Relaxed point defects in AgAsBa2Te3Pb2 (P-6m2)

Each is one defect in a periodic cell, named by the atoms that it adds and removes. Nearby atoms may have rearranged, and its site needn't be the most stable one. Unless it was free, the lattice is the bulk crystal's, which may come from another functional.

One Ag vacancy (Ag6As7Ba14Pb14Te21), relaxed in r2SCAN+rVV10:
62
Lattice="-9.2893 -8.0448 0 11.6116 -4.0224 0 0 0 16.3206" pbc="T T T"
As -0.071 -10.767 0
Ag -2.334 -9.398 0
As -6.897 -6.745 0
As -2.294 -6.704 0
As 6.953 -6.728 0
As 2.323 -6.623 0
Ag -4.622 -5.384 0
Ag 9.26 -5.372 0
Ag 0.007 -5.333 0
Ag 4.64 -5.346 0
As -0.014 -2.657 0
As 4.645 -2.682 0
Ag 2.339 -1.345 0
Ba 2.321 -11.982 2.16
Ba 0.075 -8.086 2.16
Ba 4.571 -8.089 2.16
Ba -4.629 -8.044 2.247
Ba -2.322 -4.022 2.246
Ba 2.314 -4.009 2.247
Ba 6.96 -4.036 2.247
Te -2.287 -9.378 4.358
Te 2.322 -9.386 4.401
Te -0.003 -5.396 4.358
Te 4.633 -5.397 4.358
Te -4.672 -5.344 4.358
Te 9.319 -5.35 4.358
Te 2.298 -1.314 4.358
Pb -0.007 -10.729 6.238
Pb -6.962 -6.709 6.238
Pb -2.328 -6.702 6.226
Pb 2.324 -6.697 6.238
Pb 6.971 -6.7 6.226
Pb 0.001 -2.687 6.226
Pb 4.645 -2.682 6.219
Te -4.639 -8.064 8.16
Te -0.014 -8.04 8.16
Te 4.656 -8.035 8.16
Te -2.322 -4.022 8.16
Te 2.337 -4.008 8.16
Te 6.947 -4.017 8.16
Te 0.003 -0.014 8.16
Pb -0.007 -10.729 10.082
Pb -6.962 -6.709 10.082
Pb -2.328 -6.702 10.095
Pb 2.324 -6.697 10.082
Pb 6.971 -6.7 10.095
Pb 0.001 -2.687 10.095
Pb 4.645 -2.682 10.101
Te 2.322 -9.386 11.92
Te -2.287 -9.378 11.963
Te -0.003 -5.396 11.963
Te 4.633 -5.397 11.963
Te -4.672 -5.344 11.963
Te 9.319 -5.35 11.963
Te 2.298 -1.314 11.963
Ba -4.629 -8.044 14.074
Ba -2.322 -4.022 14.075
Ba 2.314 -4.009 14.074
Ba 6.96 -4.036 14.074
Ba 2.321 -11.982 14.161
Ba 0.075 -8.086 14.161
Ba 4.571 -8.089 14.161
